Relaxed structures: Fm-3m Ag(100) on P42/mnm MnO2(100)

3 cells of Ag(100) on 2 of MnO2(100), with [011] along [001]; the film is strained by +1.2% and −0.9% in the plane and −0.2% along its normal. The learned potential PET-MAD placed the film on the substrate, for up to three pairs of terminations. DFT then relaxed up to 6 Å on each side of the interface, with the rest of the substrate held and the rest of the film rigid, and the same atoms of each slab alone.

The interface (Ag18Mn20O40), relaxed in r2SCAN+rVV10:
78
Lattice="2.8625 0 0 0 8.7615 0 0 0 48" pbc="T T F"
O 2.86 2.79 6.909
O 2.86 7.171 6.909
Mn 1.429 2.264 7.883
Mn 1.429 6.645 7.883
O 0.002 1.186 8.653
O 0.002 5.567 8.653
O 1.431 3.455 9.277
O 1.431 7.836 9.277
Mn 0 4.377 10.09
Mn 0 8.758 10.09
O 1.432 0.852 10.936
O 1.432 5.233 10.936
O 0 3.041 11.448
O 0 7.422 11.448
Mn 1.431 2.19 12.303
Mn 1.431 6.571 12.303
O 0 1.333 13.16
O 0 5.714 13.16
O 1.431 3.524 13.636
O 1.431 7.905 13.636
Mn 0 0 14.493
Mn 0 4.381 14.493
O 1.431 0.857 15.35
O 1.431 5.238 15.35
O 0 3.047 15.827
O 0 7.428 15.827
Mn 1.431 2.19 16.683
Mn 1.431 6.571 16.683
O 0 1.333 17.54
O 0 5.714 17.54
O 1.431 3.524 18.017
O 1.431 7.905 18.017
Mn 0 0 18.874
Mn 0 4.381 18.874
O 1.431 0.857 19.731
O 1.431 5.238 19.731
O 0 3.047 20.207
O 0 7.428 20.207
Mn 1.431 2.19 21.064
Mn 1.431 6.571 21.064
O 0 1.333 21.921
O 0 5.714 21.921
O 1.431 3.524 22.398
O 1.431 7.905 22.398
Mn 0 0 23.255
Mn 0 4.381 23.255
O 1.431 0.862 24.117
O 1.431 5.253 24.078
O 0 7.44 24.611
O 0.001 3.082 24.658
Mn 1.431 6.563 25.416
Mn 1.432 2.173 25.495
O 0 5.653 26.243
O 0.001 1.317 26.349
O 1.432 7.735 26.849
O 1.431 3.393 26.973
Mn 0 4.443 27.606
Mn 0.001 8.635 27.668
O 1.432 5.146 28.617
O 1.433 0.296 28.86
Ag 1.436 7.331 30.496
Ag 1.437 1.621 30.62
Ag 1.437 4.431 30.695
Ag 0.006 0.047 32.584
Ag 0.006 5.955 32.611
Ag 0.006 2.975 32.653
Ag 1.438 1.504 34.663
Ag 1.438 4.453 34.664
Ag 1.438 7.368 34.669
Ag 0.007 0.058 36.707
Ag 0.007 2.979 36.707
Ag 0.007 5.899 36.707
Ag 1.435 1.517 38.75
Ag 1.435 4.437 38.75
Ag 1.435 7.358 38.75
Ag 0.003 0.058 40.752
Ag 0.003 2.979 40.752
Ag 0.003 5.899 40.752

The strained slab of Fm-3m Ag(100) alone (Ag18), relaxed in r2SCAN+rVV10:
18
Lattice="2.8625 0 0 0 8.7615 0 0 0 24" pbc="T T F"
Ag 1.442 1.472 6.944
Ag 1.442 4.392 6.944
Ag 1.442 7.312 6.944
Ag 0.011 0.011 8.927
Ag 0.011 2.931 8.927
Ag 0.011 5.852 8.927
Ag 1.443 1.471 10.959
Ag 1.443 4.391 10.959
Ag 1.443 7.312 10.959
Ag 0.012 0.011 13.017
Ag 0.012 2.931 13.017
Ag 0.012 5.852 13.017
Ag 1.44 1.469 15.06
Ag 1.44 4.389 15.06
Ag 1.44 7.31 15.06
Ag 0.008 0.01 17.062
Ag 0.008 2.931 17.062
Ag 0.008 5.851 17.062
